Relaxed crystal structures

Sr2WO5 (Pna21), relaxed in r2SCAN:
{"group": "Pna2_1", "cell": {"a": 7.254, "b": 10.909, "c": 5.559}, "sites": [["Sr", "4a", 0.186, 0.4147, 0.2473], ["Sr", "4a", 0.4806, 0.7183, 0.25], ["W", "4a", 0.1878, 0.0641, 0.25], ["O", "4a", 0.0173, -0.0046, 0.9976], ["O", "4a", 0.354, 0.103, 0.0193], ["O", "4a", 0.3221, 0.116, 0.5135], ["O", "4a", 0.2701, 0.8951, 0.2834], ["O", "4a", 0.0421, 0.2044, 0.2381]]}

Ba3W2O9 (Cm), no spin, relaxed in r2SCAN:
{"group": "Cm", "cell": {"a": 9.974, "b": 5.744, "c": 7.73, "beta": 115.59}, "sites": [["Ba", "2a", 0, 0, 0], ["Ba", "2a", 0.2101, 0, 0.6358], ["Ba", "2a", 0.7859, 0, 0.364], ["W", "2a", 0.3922, 0, 0.1838], ["W", "2a", 0.6043, 0, 0.8156], ["O", "2a", 0.5203, 0, 0.0063], ["O", "4b", 0.2574, 0.2409, -0.0034], ["O", "2a", 0.2816, 0, 0.3163], ["O", "2a", 0.7243, 0, 0.6909], ["O", "4b", 0.0181, 0.2629, 0.3107], ["O", "4b", 0.9846, 0.2622, 0.6851]]}

Sr3W2O9 (C2/c), relaxed in r2SCAN:
{"group": "C2/c", "cell": {"a": 9.654, "b": 5.582, "c": 14.864, "beta": 115.47}, "sites": [["Sr", "4e", 0, 0.0107, 0.25], ["Sr", "8f", 0.7913, 0.0017, 0.4369], ["W", "8f", 0.3973, 0.0075, 0.3441], ["O", "4e", 0.5, 0.0599, 0.25], ["O", "8f", 0.2343, 0.2751, 0.2592], ["O", "8f", 0.2763, 0.9637, 0.4086], ["O", "8f", 0.5046, 0.2691, 0.4127], ["O", "8f", 0.5395, 0.7795, 0.4073]]}

Sr3W2O9 (C2/c), relaxed in r2SCAN:
{"group": "C2/c", "cell": {"a": 9.666, "b": 5.585, "c": 13.778, "beta": 103.14}, "sites": [["Sr", "4e", 0, 0.2405, 0.25], ["Sr", "8f", 0.1036, 0.2517, 0.5629], ["W", "8f", 0.1988, 0.259, 0.844], ["O", "4e", 0, 0.7472, 0.25], ["O", "8f", 0.1163, 0.2061, 0.0906], ["O", "8f", 0.1202, 0.4829, 0.9124], ["O", "8f", 0.158, 0.0075, 0.4061], ["O", "8f", 0.2441, 0.4294, 0.2614]]}

Sr7W4O19 (C2/m), no spin, relaxed in r2SCAN:
{"group": "C2/m", "cell": {"a": 13.728, "b": 5.597, "c": 10.442, "beta": 98.18}, "sites": [["Sr", "2b", 0, 0.5, 0], ["Sr", "4i", 0.1396, 0, 0.4527], ["Sr", "4i", 0.4171, 0, 0.3385], ["Sr", "4i", 0.2075, 0, 0.0874], ["W", "4i", 0.9638, 0, 0.1808], ["W", "4i", 0.6748, 0, 0.2825], ["O", "2a", 0, 0, 0], ["O", "8j", 0.0713, 0.2401, 0.215], ["O", "4i", 0.6007, 0, 0.4277], ["O", "4i", 0.9534, 0, 0.3559], ["O", "8j", 0.8781, 0.2451, 0.1294], ["O", "4i", 0.6949, 0, 0.1118], ["O", "8j", 0.2574, 0.2582, 0.3461]]}

Sr7W4O19 (C2), relaxed in r2SCAN:
{"group": "C2", "cell": {"a": 13.724, "b": 5.597, "c": 10.457, "beta": 98.28}, "sites": [["Sr", "2a", 0, 0.4868, 0], ["Sr", "4c", 0.2084, 0.9839, 0.0868], ["Sr", "4c", 0.9168, 0.4915, 0.3383], ["Sr", "4c", 0.1397, -0.0028, 0.4532], ["W", "4c", 0.9638, 0.9854, 0.1808], ["W", "4c", 0.174, 0.4875, 0.2826], ["O", "2a", 0, 0.9761, 0], ["O", "4c", 0.1933, 0.4923, 0.1119], ["O", "4c", 0.8736, 0.7494, 0.1288], ["O", "4c", 0.8819, 0.2382, 0.1298], ["O", "4c", 0.0623, 0.721, 0.217], ["O", "4c", 0.0786, 0.2019, 0.2141], ["O", "4c", 0.2531, 0.7384, 0.3416], ["O", "4c", 0.2604, 0.255, 0.3498], ["O", "4c", 0.9534, 0.9938, 0.3555], ["O", "4c", 0.1006, 0.4742, 0.428]]}

Sr2WO5 (C2/m), no spin, relaxed in r2SCAN:
{"group": "C2/m", "cell": {"a": 13.773, "b": 5.61, "c": 7.048, "beta": 127.29}, "sites": [["Sr", "4i", 0.3338, 0, 0.4217], ["Sr", "4i", 0.9643, 0, 0.1953], ["W", "4i", 0.6856, 0, 0.1051], ["O", "4e", 0.25, 0.25, 0], ["O", "4i", 0.8532, 0, 0.389], ["O", "4i", 0.5516, 0, 0.7775], ["O", "8j", 0.1369, 0.2567, 0.205]]}

Ba2WO5 (C2/m), no spin, relaxed in r2SCAN:
{"group": "C2/m", "cell": {"a": 14.387, "b": 5.788, "c": 7.328, "beta": 126.5}, "sites": [["Ba", "4i", 0.3324, 0, 0.4256], ["Ba", "4i", 0.9637, 0, 0.1951], ["W", "4i", 0.6869, 0, 0.0998], ["O", "4e", 0.25, 0.25, 0], ["O", "4i", 0.8441, 0, 0.3756], ["O", "4i", 0.5595, 0, 0.7899], ["O", "8j", 0.1384, 0.2659, 0.1951]]}

Ca2WO5 (C2/c), relaxed in r2SCAN:
{"group": "C2/c", "cell": {"a": 11.914, "b": 5.477, "c": 13.266, "beta": 114.05}, "sites": [["Ca", "8f", 0.964, 0.7602, 0.8779], ["Ca", "8f", 0.8529, 0.2575, 0.6303], ["W", "8f", 0.8014, 0.234, 0.8653], ["O", "8f", 0.7673, 0.9078, 0.7776], ["O", "8f", 0.8651, 0.0216, 0.9829], ["O", "8f", 0.8417, 0.5143, 0.9481], ["O", "8f", 0.9449, 0.2277, 0.8338], ["O", "8f", 0.6334, 0.2007, 0.8366]]}

Sr2WO5 (C2/c), no spin, relaxed in r2SCAN:
{"group": "C2/c", "cell": {"a": 12.402, "b": 5.605, "c": 13.77, "beta": 114.99}, "sites": [["Sr", "8f", 0.9616, 0.7488, 0.8777], ["Sr", "8f", 0.8482, 0.2515, 0.6331], ["W", "8f", 0.8021, 0.2454, 0.8665], ["O", "8f", 0.7582, 0.9745, 0.7587], ["O", "8f", 0.8566, 0.013, 0.9702], ["O", "8f", 0.8477, 0.4989, 0.9602], ["O", "8f", 0.9438, 0.2553, 0.8408], ["O", "8f", 0.639, 0.2351, 0.8371]]}

Sr7W4O19 (C2/c), relaxed in r2SCAN:
{"group": "C2/c", "cell": {"a": 23.33, "b": 5.613, "c": 13.714, "beta": 117.25}, "sites": [["Sr", "4e", 0, 0.2367, 0.25], ["Sr", "8f", 0.0429, 0.2536, 0.5842], ["Sr", "8f", 0.1695, 0.2517, 0.5035], ["Sr", "8f", 0.2271, 0.244, 0.837], ["W", "8f", 0.0906, 0.2639, 0.8763], ["W", "8f", 0.141, 0.2398, 0.2178], ["O", "4e", 0, 0.7357, 0.25], ["O", "8f", 0.0561, 0.2176, 0.1129], ["O", "8f", 0.0616, 0.4927, 0.9402], ["O", "8f", 0.0684, 0.0053, 0.9325], ["O", "8f", 0.1054, 0.4534, 0.2964], ["O", "8f", 0.1104, 0.0676, 0.7783], ["O", "8f", 0.1677, 0.497, 0.1687], ["O", "8f", 0.1771, 0.0156, 0.1647], ["O", "8f", 0.1777, 0.2764, 0.974], ["O", "8f", 0.2136, 0.2217, 0.3635]]}

Sr7W4O19 (C2/m), relaxed in r2SCAN:
{"group": "C2/m", "cell": {"a": 13.756, "b": 5.59, "c": 20.849, "beta": 98.25}, "sites": [["Sr", "4i", 0.1039, 0, 0.0685], ["Sr", "4i", 0.8192, 0, 0.1133], ["Sr", "4i", 0.5249, 0, 0.16], ["Sr", "4i", 0.4558, 0, 0.342], ["Sr", "4i", 0.7331, 0, 0.2814], ["Sr", "4i", 0.1793, 0, 0.3869], ["Sr", "4i", 0.8928, 0, 0.4446], ["W", "4i", 0.3573, 0, 0.023], ["W", "4i", 0.2785, 0, 0.203], ["W", "4i", 0.9899, 0, 0.255], ["W", "4i", 0.6462, 0, 0.4718], ["O", "4e", 0.25, 0.25, 0], ["O", "4f", 0.25, 0.25, 0.5], ["O", "4i", 0.3745, 0, 0.9381], ["O", "8j", 0.4399, 0.2442, 0.0523], ["O", "4i", 0.3068, 0, 0.1099], ["O", "8j", 0.3867, 0.24, 0.2189], ["O", "4i", 0.2711, 0, 0.2914], ["O", "8j", 0.1929, 0.2459, 0.1795], ["O", "4i", 0.0125, 0, 0.1703], ["O", "4i", 0.9149, 0, 0.3275], ["O", "8j", 0.5718, 0.2577, 0.2871], ["O", "4i", 0.7091, 0, 0.395], ["O", "4i", 0.633, 0, 0.5608], ["O", "8j", 0.0606, 0.2556, 0.4444]]}

Ca2WO5 (P21/c), relaxed in HSE06:
{"group": "P2_1/a", "cell": {"a": 13.208, "b": 5.574, "c": 6.814, "beta": 127.24}, "sites": [["Ca", "4e", 0.3352, 0.0169, 0.4339], ["Ca", "4e", 0.4741, 0.4995, 0.2117], ["W", "4e", 0.1872, 0.4713, 0.1017], ["O", "4e", 0.2341, 0.1342, 0.0266], ["O", "4e", 0.1345, 0.2647, 0.2387], ["O", "4e", 0.1478, 0.7453, 0.184], ["O", "4e", 0.3614, 0.4387, 0.3873], ["O", "4e", 0.0496, 0.4362, 0.7702]]}

Ca2WO5 (P21/c), relaxed in r2SCAN:
{"group": "P2_1/a", "cell": {"a": 13.164, "b": 5.546, "c": 6.801, "beta": 126.98}, "sites": [["Ca", "4e", 0.3354, 0.0158, 0.4329], ["Ca", "4e", 0.475, 0.5005, 0.2113], ["W", "4e", 0.1866, 0.4736, 0.1019], ["O", "4e", 0.2339, 0.1375, 0.0264], ["O", "4e", 0.1335, 0.2648, 0.2395], ["O", "4e", 0.1459, 0.7501, 0.1846], ["O", "4e", 0.3613, 0.4426, 0.3883], ["O", "4e", 0.049, 0.4397, 0.7684]]}
